Relaxed structures: Pnnm OsP2(101) on Cmcm Sr3Sn2O7(100)

1 cell of OsP2(101) on 1 of Sr3Sn2O7(100), with [010] along [001]; the film is strained by −1.4% and −3.1% in the plane and +0.2% along its normal. The learned potential PET-MAD placed the film on the substrate, for up to three pairs of terminations. DFT then relaxed up to 6 Å on each side of the interface, with the rest of the substrate held and the rest of the film rigid, and the same atoms of each slab alone.

The interface (28 O, 18 Os, 36 P, 8 Sn and 12 Sr atoms), relaxed in r2SCAN+rVV10:
102
Lattice="5.7091 0 0 0 5.7909 0 0 0 56" pbc="T T F"
O 1.438 1.78 7.262
O 4.27 4.007 7.262
Sr 4.271 1.554 7.482
Sr 1.43 4.234 7.483
O 5.701 0.005 9.006
O 2.845 5.782 9.019
Sn 1.426 1.437 9.26
Sn 4.282 4.35 9.261
O 0.005 2.9 9.57
O 2.86 2.887 9.578
O 1.421 1.052 11.28
Sr 4.281 1.466 11.29
Sr 1.431 4.325 11.289
O 4.282 4.738 11.28
O 0 2.896 13.001
O 2.854 2.896 13.001
Sn 1.427 1.442 13.296
Sn 4.282 4.349 13.296
O 0 0 13.538
O 2.854 0 13.538
Sr 4.282 1.51 15.111
Sr 1.427 4.281 15.111
O 1.427 1.758 15.323
O 4.282 4.033 15.323
O 4.282 1.137 17.495
O 1.427 4.654 17.495
Sr 1.427 1.386 17.706
Sr 4.282 4.405 17.706
O 0 2.896 19.279
O 2.854 2.896 19.279
Sn 4.282 1.453 19.521
Sn 1.427 4.338 19.521
O 0 0 19.817
O 2.854 0 19.817
Sr 1.402 1.445 21.521
Sr 4.285 4.359 21.537
O 4.376 1.794 21.553
O 1.35 4 21.551
O 2.798 0.063 23.325
Sn 4.27 1.473 23.584
Sn 1.446 4.323 23.58
O 5.649 5.731 23.559
O 2.917 2.964 23.702
O 0.06 2.846 23.889
Sr 1.435 1.356 25.363
Sr 4.32 4.34 25.393
O 4.039 1.388 25.772
O 1.699 4.626 25.765
P 3.658 1.317 27.51
P 2.021 4.256 27.475
Os 1.512 2.117 28.177
Os 4.173 4.99 28.241
P 5.046 2.822 28.448
P 0.634 5.737 28.458
P 2.143 2.701 30.264
P 3.584 5.601 30.31
Os 1.435 0.501 30.706
Os 4.29 3.386 30.7
P 5.018 1.235 31.132
P 0.714 4.124 31.121
P 2.143 1.275 32.829
P 3.585 4.162 32.837
Os 4.291 1.976 33.258
Os 1.436 4.873 33.258
P 0.732 2.678 33.685
P 5.001 5.589 33.675
P 3.585 2.719 35.383
P 2.143 5.623 35.376
Os 4.291 0.533 35.804
Os 1.436 3.43 35.804
P 0.732 1.235 36.231
P 5.001 4.146 36.221
P 3.585 1.276 37.929
P 2.143 4.18 37.922
Os 4.291 4.881 38.35
Os 1.436 1.987 38.35
P 5.001 2.703 38.768
P 0.732 5.582 38.777
P 2.143 2.737 40.468
P 3.585 5.623 40.475
Os 1.436 0.543 40.896
Os 4.291 3.438 40.896
P 5.001 1.26 41.314
P 0.732 4.139 41.323
P 2.143 1.294 43.014
P 3.585 4.18 43.021
Os 4.291 1.995 43.442
Os 1.436 4.891 43.443
P 0.732 2.696 43.869
P 5.001 5.607 43.86
P 3.58 2.753 45.554
P 2.15 5.648 45.553
Os 4.284 0.584 45.949
Os 1.444 3.48 45.951
P 0.724 1.286 46.382
P 5.005 4.185 46.381
P 3.564 1.23 48.295
P 2.162 4.123 48.292
Os 1.376 1.95 48.407
Os 4.348 4.849 48.405
P 5.016 2.734 48.861
P 0.711 5.624 48.861

The strained slab of Pnnm OsP2(101) alone (18 Os and 36 P atoms), relaxed in r2SCAN+rVV10:
54
Lattice="5.7091 0 0 0 5.7909 0 0 0 34.56" pbc="T T F"
P 3.567 1.369 6.677
P 2.148 4.264 6.679
Os 1.495 2.145 7.145
Os 4.22 5.041 7.144
P 5.019 2.859 7.387
P 0.696 5.754 7.387
P 2.154 2.783 9.207
P 3.561 5.676 9.207
Os 1.416 0.59 9.643
Os 4.298 3.484 9.644
P 4.995 1.308 10.057
P 0.719 4.204 10.06
P 2.136 1.358 11.763
P 3.579 4.245 11.771
Os 4.285 2.059 12.191
Os 1.429 4.956 12.192
P 0.725 2.761 12.618
P 4.995 5.672 12.609
P 3.579 2.802 14.317
P 2.136 5.706 14.309
Os 4.285 0.616 14.737
Os 1.429 3.513 14.738
P 0.725 1.318 15.165
P 4.995 4.229 15.155
P 3.579 1.359 16.863
P 2.136 4.263 16.856
Os 1.429 2.07 17.284
Os 4.285 4.964 17.284
P 4.995 2.786 17.701
P 0.725 5.666 17.711
P 2.136 2.82 19.402
P 3.579 5.707 19.409
Os 1.429 0.627 19.83
Os 4.285 3.521 19.83
P 4.995 1.343 20.248
P 0.725 4.223 20.257
P 2.136 1.377 21.948
P 3.579 4.264 21.955
Os 4.285 2.078 22.376
Os 1.429 4.974 22.376
P 0.725 2.78 22.803
P 4.995 5.691 22.794
P 3.573 2.836 24.488
P 2.143 5.731 24.486
Os 4.277 0.667 24.883
Os 1.437 3.563 24.884
P 0.717 1.369 25.316
P 4.998 4.268 25.315
P 3.557 1.313 27.229
P 2.156 4.206 27.226
Os 1.369 2.034 27.34
Os 4.342 4.932 27.338
P 5.009 2.817 27.794
P 0.705 5.707 27.795
